Relaxed structures from a DFT study of interstitial O in a stack of monoclinic HfO2(010) between Mo(110) electrodes with 5.6 more O per nm²

They can include metastable forms and reference structures, such as a clean host or a free molecule. Learned potentials proposed many of the starting structures, and made any amorphous part.

A periodic cell (Hf56Mo75O125), relaxed in r2SCAN:
256
Lattice="10.59 0 0 -1.6816 10.0883 0 -0.1836 -0.7258 30.254" pbc="T T T"
Mo 7.87 5.65 0.001
Mo 8.137 8.358 0.044
Mo 7.588 0.499 0.086
Mo 7.635 3.089 0.068
Mo -0.2 3.847 0.106
Mo -0.055 6.472 0.055
Mo 0.225 9.14 0.071
Mo 0.783 0.054 2.127
Mo 3.539 0.796 2.052
Mo 6.209 1.391 2.137
Mo 1.039 2.731 2.143
Mo 3.771 3.463 2.111
Mo 4.006 6.14 2.117
Mo 4.248 8.801 2.093
Mo 7.001 9.485 2.143
Mo 8.968 2.094 2.229
Mo 6.455 4.117 2.232
Mo 9.134 4.784 2.235
Mo 1.295 5.46 2.209
Mo 6.67 6.785 2.203
Mo -1.173 7.424 2.173
Mo 1.557 8.117 2.163
Mo 0.506 9.322 4.19
Mo 4.96 2.423 4.347
Mo 3.066 9.815 4.349
Mo 7.427 0.402 4.379
Mo 10.122 1.077 4.37
Mo 2.273 1.798 4.358
Mo 7.665 3.087 4.382
Mo -0.197 3.779 4.426
Mo 2.512 4.467 4.384
Mo 5.197 5.106 4.405
Mo 7.906 5.753 4.449
Mo 0.05 6.439 4.422
Mo 2.79 7.136 4.385
Mo 5.491 7.798 4.385
Mo 8.178 8.453 4.422
O -0.567 8.222 5.422
Mo 6.204 1.366 6.516
Mo 1.061 2.738 6.546
Mo 3.511 0.739 6.579
Mo 8.914 2.035 6.594
Mo 3.714 3.429 6.638
Mo 6.394 4.061 6.569
Mo 9.167 4.717 6.629
Mo 1.539 8.098 6.649
Mo 4.242 8.793 6.609
Mo 6.938 9.42 6.647
Mo 0.774 0.029 6.692
Mo 1.257 5.438 6.702
Mo 3.967 6.117 6.66
Mo 6.651 6.739 6.671
Mo 9.273 7.28 6.992
Mo 3.024 9.832 8.633
Mo 10.193 1.237 8.654
Mo 5.01 2.356 8.729
Mo 7.581 2.921 8.696
Mo 2.255 1.703 8.797
Mo 2.405 4.273 8.834
Mo 7.785 5.512 8.81
Mo 0.241 9.168 8.767
Mo 7.366 0.365 8.856
Mo -0.223 3.846 8.87
Mo 5.231 5.066 8.863
Mo 2.673 7.237 8.889
Mo 5.418 7.784 8.878
Mo 0.055 6.464 9.007
Mo 7.956 8.419 8.965
O 9.285 0.101 10.006
O 3.522 5.44 10.075
O 9.402 5.352 10.263
O -0.964 8.112 10.282
O 2.12 0.24 10.642
O -0.249 2.496 10.556
O 2.383 2.886 10.553
O 6.493 5.258 10.636
O 6.771 7.846 10.611
O 4.049 7.894 10.558
O 4.992 2.767 10.703
O 7.741 2.92 10.695
O 1.364 7.119 10.666
O 6.985 0.36 10.961
Hf 3.637 1.464 11.521
Hf 8.045 6.423 11.549
Hf 8.789 1.408 11.561
Hf 2.912 6.441 11.76
Hf 0.283 8.668 11.919
Hf 0.954 3.421 11.972
Hf 6.319 3.616 12.001
Hf 5.452 8.737 12.001
O 2.065 9.703 12.502
O 2.602 4.672 12.638
O 7.184 9.771 12.704
O 7.953 4.791 12.758
O -1.187 7.344 12.908
O -0.423 2.236 13.068
O 2.241 2.184 13.059
O 4.879 2.282 13.13
O 6.753 7.294 13.136
O 4.11 7.377 13.111
O 7.538 2.284 13.17
O 1.482 7.343 13.186
O 0.06 4.74 13.325
O 5.287 4.812 13.359
O -0.659 9.749 13.414
O 6.287 -0.313 13.588
Hf 3.662 3.688 14.129
Hf 8.965 3.686 14.13
Hf 8.161 8.697 14.092
Hf 2.856 8.768 14.181
Hf 0.148 6.43 14.544
Hf 0.966 1.358 14.588
Hf 6.258 1.432 14.613
Hf 5.458 6.463 14.588
O 9.843 0.333 15.239
O 4.484 0.4 15.245
O 3.699 5.414 15.237
O 9.024 5.399 15.248
O 2.388 2.79 15.584
O 7.702 2.817 15.641
O -1.05 7.83 15.647
O 6.885 7.86 15.625
O -0.242 2.798 15.681
O 5.031 2.844 15.722
O 4.228 7.849 15.713
O 1.584 7.86 15.656
O 1.07 5.393 16.018
O 6.369 5.396 16.046
O 1.876 0.362 16.093
O 7.167 0.39 16.124
Hf 8.931 1.415 16.724
Hf 2.8 6.467 16.729
Hf 8.1 6.466 16.717
Hf 3.615 1.44 16.753
Hf 1.042 3.673 17.146
Hf 6.349 3.675 17.171
Hf 0.219 8.7 17.154
Hf 5.517 8.722 17.168
O 3.638 -0.316 17.829
O 8.944 -0.319 17.823
O 2.789 4.718 17.811
O 8.087 4.734 17.825
O -0.374 2.287 18.198
O 4.919 2.284 18.22
O -1.209 7.337 18.183
O 4.08 7.332 18.214
O 2.264 2.295 18.273
O 7.572 2.289 18.285
O 1.438 7.322 18.286
O 6.735 7.326 18.277
O 0.148 4.732 18.639
O 1.006 -0.327 18.671
O 6.296 -0.331 18.683
O 5.438 4.735 18.657
Hf 3.701 3.695 19.317
Hf 8.998 3.686 19.306
Hf 2.861 8.727 19.315
Hf 8.164 8.725 19.31
Hf 0.991 1.412 19.745
Hf 5.443 6.476 19.746
Hf 6.293 1.419 19.752
Hf 0.157 6.458 19.752
O 4.55 0.37 20.422
O 9.845 0.375 20.408
O 3.7 5.427 20.409
O 8.999 5.428 20.396
O 2.427 2.808 20.791
O 7.718 2.821 20.78
O 1.582 7.865 20.792
O 6.873 7.873 20.783
O -0.223 2.818 20.858
O 5.07 2.816 20.863
O -1.062 7.857 20.865
O 4.227 7.854 20.892
O 1.069 5.414 21.237
O 6.353 5.431 21.234
O 1.903 0.381 21.256
O 7.205 0.38 21.25
Hf 3.647 1.423 21.902
Hf 8.944 1.438 21.897
Hf 2.801 6.481 21.917
Hf 8.092 6.486 21.891
Hf 1.072 3.663 22.327
Hf 6.357 3.692 22.315
Hf 0.23 8.723 22.334
Hf 5.51 8.73 22.343
O 3.642 -0.3 23.034
O 8.941 -0.292 23.017
O 2.808 4.734 22.995
O 8.098 4.746 22.964
O -0.345 2.279 23.372
O 4.929 2.294 23.367
O 7.582 2.302 23.412
O 1.438 7.337 23.425
O 6.728 7.341 23.43
O -1.208 7.357 23.378
O 4.074 7.351 23.427
O 2.293 2.291 23.474
O 6.269 -0.298 23.815
O 0.165 4.736 23.797
O 5.45 4.735 23.822
O 1.037 -0.306 23.854
Hf 9.009 3.706 24.444
Hf 3.706 3.687 24.477
Hf 2.879 8.774 24.523
Hf 8.193 8.762 24.465
Hf 6.279 1.457 24.898
Hf 0.172 6.445 24.897
Hf 5.462 6.459 24.925
Hf 1.04 1.408 24.979
O 3.74 5.373 25.628
O 9.017 5.435 25.561
O 9.967 0.325 25.688
O 4.619 0.373 25.711
O 7.691 2.887 25.878
O 1.607 7.815 25.91
O 6.943 7.877 25.899
O -0.257 2.823 25.972
O 5.091 2.833 26.003
O 2.383 2.891 25.987
O -1.012 7.861 26.078
O 7.312 0.351 26.246
O 4.263 7.788 26.175
O 1.043 5.418 26.42
O 6.412 5.488 26.406
O 2.106 0.378 26.462
Hf 8.891 1.534 27.021
Hf 3.705 1.672 27.144
Hf 2.792 6.383 27.109
Hf 8.17 6.512 27.113
Hf 0.307 8.673 27.41
Hf 5.702 8.773 27.353
Hf 6.431 3.757 27.502
Hf 0.906 3.615 27.558
O 8.092 4.844 28.219
O 7.4 2.197 28.303
O 8.715 -0.076 28.376
O 1.966 7.815 28.44
O -0.443 2.25 28.472
O 2.202 2.352 28.514
O 4.727 3.103 28.487
O 2.158 4.955 28.517
O 6.817 7.396 28.47
O -0.878 7.227 28.647
O 4.071 0.493 28.779
O 4.226 6.086 28.816
O 1.109 -0.25 28.904
O 4.53 8.797 29.016
Mo 9.929 0.417 30.05
Mo 2.063 1.049 30.23
Mo 4.847 1.789 30.246
Mo 2.186 3.688 30.217
Mo 5.02 4.479 30.157
Mo 2.513 6.35 30.151
Mo 5.41 7.088 30.16
Mo 2.705 9.02 30.152

A periodic cell (Hf56Mo75O125), relaxed in r2SCAN:
256
Lattice="10.59 0 0 -1.6816 10.0883 0 -0.1836 -0.7258 30.254" pbc="T T T"
Mo 4.98 2.486 0.034
Mo 7.573 0.489 0.096
Mo 7.632 3.09 0.076
Mo -0.211 3.825 0.114
Mo -0.061 6.452 0.067
Mo 8.128 8.351 0.056
Mo 0.211 9.1 0.094
Mo 3.486 0.718 2.142
Mo 6.18 1.381 2.131
Mo 3.752 3.433 2.119
Mo 3.993 6.124 2.107
Mo 4.227 8.784 2.101
Mo 6.999 9.499 2.149
Mo 0.767 0.042 2.152
Mo 8.958 2.092 2.23
Mo 1.02 2.706 2.166
Mo 6.438 4.117 2.217
Mo 9.129 4.777 2.232
Mo 1.295 5.44 2.209
Mo 6.668 6.792 2.203
Mo -1.179 7.419 2.212
Mo 1.531 8.098 2.198
Mo 2.292 1.736 4.349
Mo 4.937 2.419 4.346
Mo 7.397 0.403 4.368
Mo 10.116 1.067 4.386
Mo 7.631 3.116 4.357
Mo -0.213 3.797 4.412
Mo 2.523 4.451 4.374
Mo 5.187 5.113 4.384
Mo 7.916 5.791 4.422
Mo 0.06 6.434 4.429
Mo 2.784 7.126 4.395
Mo 5.483 7.799 4.371
Mo 8.213 8.473 4.432
Mo 0.329 9.108 4.393
Mo 3.044 9.802 4.355
O -0.23 1.321 6.534
Mo 6.159 1.396 6.517
Mo 1.145 2.792 6.541
Mo 3.534 0.718 6.581
Mo 8.615 2.205 6.598
Mo 3.737 3.446 6.628
Mo 6.343 4.132 6.557
Mo 9.154 4.772 6.627
Mo 6.685 6.782 6.616
Mo 1.602 8.081 6.609
Mo 4.28 8.802 6.611
Mo 6.929 9.401 6.633
Mo 1.286 5.445 6.671
Mo 3.982 6.135 6.651
Mo -1.149 7.388 6.698
Mo -0.684 9.902 6.732
Mo 10.136 1.368 8.621
Mo 3.08 9.818 8.636
Mo 4.994 2.362 8.736
Mo 7.504 2.976 8.741
Mo 7.863 5.633 8.747
Mo 7.436 0.405 8.842
Mo 2.299 1.715 8.815
Mo 2.44 4.305 8.828
Mo 5.269 5.118 8.842
Mo 0.356 9.129 8.809
Mo -0.219 3.943 8.885
Mo 2.728 7.209 8.89
Mo 5.484 7.775 8.868
Mo 7.991 8.433 8.908
Mo 0.116 6.513 8.972
O 9.392 0.115 9.971
O 3.562 5.449 10.084
O 9.42 5.414 10.236
O -0.918 8.132 10.241
O -0.237 2.489 10.514
O 2.389 2.918 10.547
O 4.085 7.913 10.544
O 2.108 0.273 10.639
O 6.526 5.273 10.619
O 6.82 7.884 10.604
O 5.004 2.77 10.717
O 7.78 2.958 10.725
O 1.378 7.117 10.669
O 7.045 0.361 10.929
Hf 8.812 1.409 11.539
Hf 3.636 1.48 11.528
Hf 8.051 6.432 11.539
Hf 2.928 6.448 11.759
Hf 0.287 8.681 11.918
Hf 0.953 3.437 11.957
Hf 6.328 3.635 12.004
Hf 5.474 8.744 11.997
O 2.068 9.714 12.491
O 2.597 4.685 12.638
O 8.88 -0.302 12.701
O 7.952 4.815 12.768
O -1.18 7.362 12.894
O -0.416 2.251 13.049
O 2.242 2.201 13.052
O 4.88 2.296 13.137
O 6.756 7.31 13.13
O 4.119 7.392 13.107
O 7.543 2.294 13.167
O 1.489 7.359 13.184
O 0.058 4.754 13.312
O 5.284 4.83 13.35
O -0.651 9.763 13.411
O 6.289 -0.296 13.567
Hf 3.664 3.7 14.129
Hf 8.968 3.693 14.123
Hf 8.168 8.707 14.09
Hf 2.863 8.778 14.176
Hf 0.155 6.438 14.54
Hf 0.971 1.37 14.584
Hf 6.264 1.444 14.609
Hf 5.464 6.474 14.587
O 9.849 0.343 15.235
O 4.489 0.407 15.241
O 3.705 5.426 15.237
O 9.032 5.406 15.247
O 2.392 2.798 15.581
O 7.706 2.825 15.64
O -1.045 7.837 15.641
O 6.891 7.866 15.622
O -0.239 2.806 15.674
O 5.033 2.852 15.722
O 1.589 7.868 15.655
O 4.233 7.86 15.708
O 1.076 5.399 16.011
O 6.372 5.402 16.042
O 1.879 0.37 16.089
O 7.171 0.395 16.117
Hf 8.932 1.422 16.721
Hf 2.803 6.474 16.728
Hf 8.103 6.471 16.715
Hf 3.618 1.446 16.751
Hf 1.043 3.68 17.145
Hf 6.35 3.681 17.172
Hf 0.221 8.708 17.153
Hf 5.519 8.729 17.169
O 3.639 -0.31 17.828
O 8.946 -0.314 17.821
O 2.789 4.724 17.81
O 8.088 4.739 17.824
O -0.374 2.292 18.194
O 4.919 2.288 18.22
O -1.208 7.343 18.179
O 4.081 7.338 18.212
O 2.263 2.3 18.272
O 7.572 2.294 18.284
O 1.437 7.327 18.285
O 6.735 7.331 18.276
O 0.147 4.737 18.637
O 1.005 -0.323 18.669
O 6.296 -0.326 18.682
O 5.437 4.739 18.656
Hf 3.699 3.697 19.318
Hf 8.996 3.688 19.307
Hf 2.86 8.729 19.317
Hf 8.163 8.727 19.311
Hf 0.99 1.415 19.746
Hf 5.441 6.479 19.748
Hf 6.291 1.422 19.754
Hf 0.155 6.462 19.753
O 4.547 0.372 20.424
O 9.841 0.377 20.407
O 3.697 5.43 20.409
O 8.996 5.43 20.396
O 2.424 2.808 20.791
O 7.716 2.821 20.781
O 1.579 7.867 20.793
O 6.87 7.874 20.784
O -0.226 2.819 20.858
O 5.066 2.817 20.866
O -1.065 7.859 20.865
O 4.223 7.855 20.894
O 1.064 5.415 21.24
O 6.349 5.431 21.236
O 1.898 0.381 21.258
O 7.199 0.38 21.253
Hf 3.641 1.421 21.905
Hf 8.939 1.437 21.9
Hf 2.796 6.48 21.92
Hf 8.087 6.485 21.893
Hf 1.066 3.662 22.33
Hf 6.351 3.691 22.32
Hf 0.224 8.723 22.339
Hf 5.504 8.73 22.349
O 3.635 -0.301 23.04
O 8.935 -0.295 23.019
O 2.803 4.732 22.995
O 8.094 4.743 22.965
O -0.353 2.276 23.374
O 4.922 2.289 23.371
O 7.574 2.299 23.418
O 1.431 7.335 23.429
O 4.067 7.349 23.43
O 6.721 7.339 23.435
O -1.214 7.354 23.379
O 2.285 2.289 23.478
O 6.26 -0.301 23.822
O 0.16 4.731 23.803
O 5.443 4.731 23.826
O 1.027 -0.309 23.857
Hf 9.001 3.7 24.45
Hf 3.699 3.683 24.48
Hf 2.871 8.768 24.53
Hf 8.184 8.756 24.47
Hf 6.271 1.452 24.906
Hf 0.165 6.441 24.902
Hf 5.454 6.455 24.932
Hf 1.031 1.402 24.986
O 3.729 5.367 25.63
O 9.006 5.431 25.564
O 9.955 0.321 25.689
O 4.61 0.366 25.73
O 7.681 2.877 25.884
O 1.598 7.806 25.915
O 6.931 7.872 25.908
O -0.267 2.817 25.979
O 5.078 2.828 26.007
O 2.378 2.881 25.993
O -1.022 7.857 26.077
O 4.253 7.78 26.18
O 7.298 0.34 26.256
O 1.029 5.413 26.431
O 6.398 5.48 26.414
O 2.089 0.369 26.47
Hf 8.88 1.521 27.03
Hf 2.785 6.372 27.119
Hf 8.161 6.507 27.118
Hf 3.685 1.669 27.15
Hf 0.298 8.657 27.419
Hf 5.686 8.763 27.368
Hf 6.419 3.745 27.506
Hf 0.88 3.614 27.573
O 8.085 4.832 28.217
O 7.387 2.185 28.312
O 8.705 -0.089 28.384
O 1.961 7.803 28.443
O -0.456 2.234 28.48
O 2.171 2.342 28.514
O 4.723 3.067 28.498
O 2.149 4.941 28.527
O 6.806 7.386 28.482
O -0.889 7.211 28.638
O 3.961 0.48 28.829
O 4.213 6.078 28.823
O 1.105 -0.275 28.923
O 4.5 8.795 29.026
Mo 9.924 0.391 30.063
Mo 2.101 1.009 30.211
Mo 2.179 3.666 30.226
Mo 5.015 4.461 30.163
Mo 7.684 4.915 30.248
Mo 2.488 6.339 30.162
Mo 5.397 7.078 30.168
Mo 2.669 8.993 30.18

A periodic cell (Hf56Mo75O125), relaxed in r2SCAN:
256
Lattice="10.59 0 0 -1.6816 10.0883 0 -0.1836 -0.7258 30.254" pbc="T T T"
Mo 4.961 2.477 0.032
Mo 2.409 4.422 0.015
Mo 7.887 5.638 0.006
Mo -0.057 6.433 0.026
Mo 7.548 0.484 0.089
Mo 7.652 3.098 0.078
Mo -0.262 3.841 0.126
Mo 8.097 8.386 0.094
Mo 0.099 9.172 0.078
Mo 1.697 8.295 1.863
Mo 6.191 1.407 2.141
Mo 3.738 3.442 2.14
Mo 4.013 6.134 2.112
Mo 4.279 8.804 2.133
Mo 0.77 0.068 2.153
Mo 3.491 0.767 2.151
Mo 8.951 2.083 2.241
Mo 1.02 2.744 2.172
Mo 6.431 4.103 2.23
Mo 1.292 5.439 2.185
Mo 6.666 6.774 2.211
Mo -1.227 7.409 2.165
Mo 6.976 9.49 2.151
Mo 9.115 4.767 2.253
O 0.918 7.291 3.365
Mo 7.405 0.402 4.402
Mo 10.103 1.031 4.391
Mo 2.238 1.723 4.392
Mo 4.931 2.411 4.376
Mo 7.643 3.079 4.399
Mo -0.226 3.716 4.448
Mo 2.503 4.434 4.415
Mo 5.165 5.094 4.407
Mo 7.874 5.754 4.446
Mo 2.77 7.128 4.42
Mo 5.46 7.786 4.393
Mo 8.164 8.455 4.442
Mo 0.312 9.14 4.423
Mo 3.032 9.823 4.353
Mo -0.156 6.265 4.657
Mo 6.176 1.363 6.524
Mo 0.763 0.007 6.65
Mo 3.477 0.723 6.6
Mo 8.904 2.027 6.629
Mo 1.036 2.736 6.568
Mo 6.369 4.071 6.588
Mo 6.64 6.751 6.644
Mo 4.226 8.796 6.619
Mo 6.936 9.426 6.634
Mo 3.706 3.42 6.655
Mo 9.089 4.7 6.722
Mo 1.242 5.425 6.712
Mo 3.942 6.117 6.668
Mo -1.246 7.402 6.729
Mo 1.502 8.119 6.668
Mo 10.196 1.275 8.707
Mo 5.004 2.343 8.731
Mo 7.549 2.903 8.725
Mo 0.232 9.175 8.749
Mo 3.052 9.82 8.668
Mo 7.387 0.369 8.849
Mo 2.22 1.708 8.805
Mo 2.383 4.295 8.842
Mo 7.832 5.618 8.775
Mo -0.221 3.881 8.901
Mo 5.252 5.083 8.869
Mo 2.676 7.214 8.902
Mo 5.436 7.749 8.856
Mo 7.974 8.41 8.927
Mo 0.048 6.521 8.987
O 9.314 0.064 10.008
O 3.527 5.436 10.082
O 9.387 5.402 10.246
O -0.943 8.119 10.239
O 4.036 7.906 10.546
O 2.114 0.242 10.639
O -0.272 2.501 10.568
O 2.368 2.889 10.557
O 6.492 5.247 10.639
O 6.779 7.836 10.604
O 4.977 2.773 10.705
O 7.736 2.93 10.711
O 1.347 7.095 10.669
O 6.998 0.347 10.947
Hf 3.628 1.464 11.522
Hf 8.777 1.395 11.557
Hf 8.02 6.408 11.569
Hf 2.903 6.432 11.761
Hf 0.279 8.666 11.911
Hf 0.948 3.416 11.985
Hf 6.306 3.611 12.008
Hf 5.45 8.723 11.993
O 2.057 9.698 12.497
O 2.593 4.669 12.649
O 7.175 9.765 12.708
O 7.938 4.784 12.773
O -1.195 7.345 12.893
O -0.427 2.228 13.074
O 2.238 2.18 13.065
O 4.873 2.276 13.132
O 6.743 7.29 13.138
O 4.105 7.37 13.106
O 7.534 2.274 13.171
O 1.475 7.343 13.184
O 0.048 4.739 13.321
O 5.278 4.81 13.362
O -0.663 9.746 13.411
O 6.279 -0.318 13.576
Hf 3.66 3.682 14.136
Hf 8.961 3.675 14.135
Hf 8.158 8.695 14.092
Hf 2.852 8.764 14.177
Hf 0.145 6.425 14.546
Hf 0.964 1.351 14.591
Hf 6.256 1.422 14.613
Hf 5.452 6.458 14.594
O 9.843 0.327 15.242
O 4.482 0.393 15.244
O 3.697 5.409 15.243
O 9.024 5.393 15.25
O 2.386 2.785 15.588
O 7.7 2.811 15.643
O -1.051 7.825 15.643
O 6.884 7.855 15.626
O -0.244 2.793 15.683
O 5.03 2.837 15.722
O 4.226 7.846 15.711
O 1.582 7.855 15.656
O 1.069 5.389 16.015
O 6.368 5.391 16.046
O 1.877 0.356 16.093
O 7.167 0.383 16.121
Hf 8.93 1.411 16.728
Hf 2.798 6.465 16.732
Hf 8.099 6.462 16.718
Hf 3.615 1.436 16.755
Hf 1.042 3.67 17.148
Hf 6.348 3.67 17.173
Hf 0.218 8.696 17.155
Hf 5.517 8.717 17.17
O 3.638 -0.32 17.83
O 8.943 -0.322 17.826
O 2.786 4.716 17.814
O 8.086 4.73 17.826
O -0.374 2.284 18.199
O 4.919 2.282 18.22
O -1.208 7.335 18.181
O 4.082 7.33 18.213
O 2.265 2.291 18.273
O 7.573 2.285 18.285
O 1.438 7.319 18.287
O 6.737 7.323 18.278
O 0.147 4.73 18.638
O 1.007 -0.329 18.67
O 6.298 -0.332 18.682
O 5.439 4.733 18.656
Hf 3.703 3.694 19.318
Hf 8.999 3.684 19.308
Hf 2.864 8.725 19.317
Hf 8.167 8.723 19.313
Hf 0.994 1.409 19.748
Hf 5.447 6.473 19.75
Hf 6.296 1.415 19.756
Hf 0.159 6.457 19.755
O 4.554 0.368 20.424
O 9.849 0.372 20.411
O 3.705 5.426 20.411
O 9.004 5.425 20.4
O 2.43 2.807 20.79
O 7.723 2.819 20.782
O 1.587 7.866 20.794
O 6.878 7.872 20.786
O -0.219 2.815 20.86
O 5.073 2.815 20.864
O -1.057 7.856 20.864
O 4.232 7.854 20.891
O 1.074 5.415 21.236
O 6.362 5.428 21.231
O 1.91 0.378 21.254
O 7.209 0.379 21.252
Hf 3.65 1.423 21.905
Hf 8.948 1.436 21.903
Hf 2.806 6.485 21.918
Hf 8.097 6.486 21.894
Hf 1.074 3.664 22.328
Hf 6.363 3.689 22.315
Hf 0.236 8.723 22.337
Hf 5.515 8.729 22.349
O 3.646 -0.297 23.041
O 8.944 -0.293 23.021
O 2.808 4.738 22.993
O 8.1 4.747 22.971
O -0.344 2.282 23.377
O 4.935 2.292 23.368
O 7.587 2.302 23.417
O 1.447 7.341 23.429
O 6.737 7.342 23.434
O -1.198 7.357 23.377
O 4.082 7.355 23.424
O 2.296 2.293 23.47
O 1.037 -0.298 23.846
O 6.273 -0.292 23.817
O 0.166 4.738 23.794
O 5.452 4.738 23.81
Hf 9.015 3.707 24.449
Hf 3.712 3.692 24.466
Hf 2.892 8.777 24.527
Hf 8.208 8.762 24.468
Hf 6.287 1.46 24.906
Hf 0.185 6.447 24.901
Hf 5.479 6.452 24.929
Hf 1.043 1.409 24.984
O 3.755 5.372 25.623
O 9.036 5.433 25.571
O 9.972 0.326 25.691
O 4.633 0.378 25.732
O 7.698 2.881 25.885
O 1.628 7.81 25.917
O 6.968 7.869 25.906
O -0.254 2.822 25.99
O 5.095 2.846 25.995
O 2.39 2.9 25.977
O -0.987 7.87 26.069
O 7.325 0.341 26.246
O 4.282 7.788 26.163
O 2.114 0.379 26.442
O 1.064 5.406 26.406
O 6.43 5.481 26.402
Hf 8.892 1.527 27.029
Hf 3.688 1.704 27.118
Hf 2.802 6.381 27.097
Hf 8.199 6.513 27.122
Hf 5.73 8.758 27.347
Hf 0.338 8.67 27.429
Hf 6.438 3.756 27.511
Hf 0.87 3.631 27.588
O 8.108 4.838 28.22
O 7.399 2.187 28.314
O 8.715 -0.083 28.388
O 2.026 7.829 28.446
O -0.454 2.24 28.498
O 2.171 2.387 28.505
O 4.744 3.056 28.489
O 6.834 7.377 28.486
O 2.084 4.996 28.556
O -0.837 7.208 28.596
O 4.253 6.056 28.744
O 3.903 0.498 28.792
O 1.093 -0.225 28.865
O 4.523 8.787 28.98
Mo 9.943 0.4 30.05
Mo 2.599 6.316 30.124
Mo 5.379 7.067 30.144
Mo 2.771 9.081 30.097
Mo 2.169 1.004 30.154
Mo 5.029 4.458 30.152
